Relaxed point defects in Ta5B6 (Cmmm)

Each is one defect in a periodic cell, named by the atoms that it adds and removes. Nearby atoms may have rearranged, and its site needn't be the most stable one. Unless it was free, the lattice is the bulk crystal's, which may come from another functional.

Si in place of one Ta atom (B54SiTa44), relaxed in r2SCAN:
99
Lattice="9.4261 0 0 0 0 -9.8632 -4.7131 11.3283 0" pbc="T T T"
B 1.573 0.895 -8.217
B 4.713 0.892 -8.218
B 7.853 0.895 -8.217
B 0 1.864 -8.219
B 3.147 1.868 -8.214
B 6.279 1.868 -8.214
Ta 0 4.394 -8.213
Ta 3.141 4.408 -8.219
Ta 6.285 4.408 -8.219
Ta -1.553 6.937 -8.232
Ta 1.553 6.937 -8.232
Ta 4.713 6.934 -8.225
B -1.539 9.484 -8.224
B 1.539 9.484 -8.224
B 4.713 9.467 -8.222
B -3.133 10.435 -8.22
B 0 10.414 -8.241
B 3.133 10.435 -8.22
Ta 0 0.004 -6.572
Ta 3.141 0.011 -6.566
Ta 6.285 0.011 -6.566
Ta 1.571 2.596 -6.576
Ta 4.713 2.599 -6.574
Ta 7.855 2.596 -6.576
B -1.57 5.146 -6.579
B 1.57 5.146 -6.579
B 4.713 5.15 -6.574
B 0 6.2 -6.572
B 3.139 6.202 -6.585
B 6.287 6.202 -6.585
Ta -3.135 8.747 -6.582
Ta 3.135 8.747 -6.582
Ta 0 8.752 -6.548
B 1.57 0.905 -4.932
B 4.713 0.911 -4.932
B 7.856 0.905 -4.932
B 0 1.873 -4.932
B 3.141 1.88 -4.932
B 6.285 1.88 -4.932
Ta 0 4.407 -4.932
Ta 3.141 4.416 -4.932
Ta 6.285 4.416 -4.932
Ta -1.573 6.931 -4.932
Ta 1.573 6.931 -4.932
Ta 4.713 6.938 -4.932
B -1.578 9.475 -4.932
B 1.578 9.475 -4.932
B 4.713 9.464 -4.932
B -3.146 10.437 -4.932
B 0 10.448 -4.932
B 3.146 10.437 -4.932
Ta 0 0.004 -3.291
Ta 3.141 0.011 -3.298
Ta 6.285 0.011 -3.298
Ta 1.571 2.596 -3.288
Ta 4.713 2.599 -3.289
Ta 7.855 2.596 -3.288
B -1.57 5.146 -3.285
B 1.57 5.146 -3.285
B 4.713 5.15 -3.289
B 0 6.2 -3.291
B 3.139 6.202 -3.279
B 6.287 6.202 -3.279
Ta -3.135 8.747 -3.281
Ta 3.135 8.747 -3.281
Ta 0 8.752 -3.315
Ta 0 4.394 -1.65
B 1.573 0.895 -1.646
B 4.713 0.892 -1.645
B 7.853 0.895 -1.646
B 0 1.864 -1.644
B 3.147 1.868 -1.649
B 6.279 1.868 -1.649
Ta 3.141 4.408 -1.644
Ta 6.285 4.408 -1.644
Ta -1.553 6.937 -1.631
Ta 1.553 6.937 -1.631
Ta 4.713 6.934 -1.638
B -1.539 9.484 -1.64
B 1.539 9.484 -1.64
B 4.713 9.467 -1.641
B -3.133 10.435 -1.643
B 0 10.414 -1.622
B 3.133 10.435 -1.643
Ta 1.575 2.576 0
Ta 4.713 2.591 0
Ta 7.851 2.576 0
B -1.571 5.126 0
B 1.571 5.126 0
B 4.713 5.146 0
B 0 6.092 0
B 3.138 6.195 0
B 6.288 6.195 0
Si 0 8.303 0
Ta -3.118 8.744 0
Ta 3.118 8.744 0
Ta -1.552 11.318 0
Ta 1.552 11.318 0
Ta 4.713 11.323 0

Si in place of one B atom (B53SiTa45), relaxed in r2SCAN:
99
Lattice="9.4261 0 0 0 0 -9.8632 -4.7131 11.3283 0" pbc="T T T"
B 1.571 0.895 -8.217
B 4.713 0.898 -8.218
B 7.855 0.895 -8.217
B 0 1.86 -8.221
B 3.143 1.867 -8.217
B 6.283 1.867 -8.217
Ta 0 4.373 -8.186
Ta 3.152 4.393 -8.207
Ta 6.274 4.393 -8.207
Ta -1.62 6.95 -8.158
Ta 1.62 6.95 -8.158
Ta 4.713 6.926 -8.214
B -1.575 9.469 -8.215
B 1.575 9.469 -8.215
B 4.713 9.465 -8.218
B -3.144 10.436 -8.218
B 0 10.444 -8.208
B 3.144 10.436 -8.218
Ta 0 0.004 -6.576
Ta 3.141 0.002 -6.571
Ta 6.285 0.002 -6.571
Ta 1.572 2.585 -6.571
Ta 4.713 2.584 -6.572
Ta 7.854 2.585 -6.571
B -1.576 5.136 -6.568
B 1.576 5.136 -6.568
B 4.713 5.138 -6.565
B 0 6.191 -6.565
B 3.157 6.18 -6.56
B 6.269 6.18 -6.56
Ta -3.146 8.743 -6.572
Ta 0 8.746 -6.569
Ta 3.146 8.743 -6.572
B 1.571 0.895 -4.932
B 4.713 0.894 -4.932
B 7.855 0.895 -4.932
B 0 1.865 -4.932
B 3.142 1.864 -4.932
B 6.284 1.864 -4.932
Ta 0 4.403 -4.932
Ta 3.144 4.394 -4.932
Ta 6.282 4.394 -4.932
Ta -1.574 6.927 -4.932
Ta 1.574 6.927 -4.932
Ta 4.713 6.93 -4.932
B -1.573 9.467 -4.932
B 1.573 9.467 -4.932
B 4.713 9.467 -4.932
B -3.143 10.437 -4.932
B 0 10.435 -4.932
B 3.143 10.437 -4.932
Ta 0 0.004 -3.287
Ta 3.141 0.002 -3.292
Ta 6.285 0.002 -3.292
Ta 1.572 2.585 -3.292
Ta 4.713 2.584 -3.291
Ta 7.854 2.585 -3.292
B -1.576 5.136 -3.295
B 1.576 5.136 -3.295
B 4.713 5.138 -3.298
B 0 6.191 -3.299
B 3.157 6.18 -3.303
B 6.269 6.18 -3.303
Ta -3.146 8.743 -3.291
Ta 0 8.746 -3.294
Ta 3.146 8.743 -3.291
Ta 0 4.373 -1.677
Ta 3.152 4.393 -1.656
Ta 6.274 4.393 -1.656
Ta -1.62 6.95 -1.705
Ta 1.62 6.95 -1.705
B 0 10.444 -1.656
B 1.571 0.895 -1.646
B 4.713 0.898 -1.645
B 7.855 0.895 -1.646
B 0 1.86 -1.642
B 3.143 1.867 -1.646
B 6.283 1.867 -1.646
Ta 4.713 6.926 -1.649
B -1.575 9.469 -1.648
B 1.575 9.469 -1.648
B 4.713 9.465 -1.645
B -3.144 10.436 -1.645
B 3.144 10.436 -1.645
Ta 3.14 0.007 0
Ta 6.286 0.007 0
Ta 1.575 2.581 0
Ta 4.713 2.589 0
Ta 7.851 2.581 0
B -1.656 5.062 0
B 1.656 5.062 0
B 4.713 5.136 0
B 3.158 6.184 0
B 6.268 6.184 0
Si 0 6.255 0
Ta -3.146 8.743 0
Ta 3.146 8.743 0
Ta 0 8.795 0
Ta -4.713 11.326 0
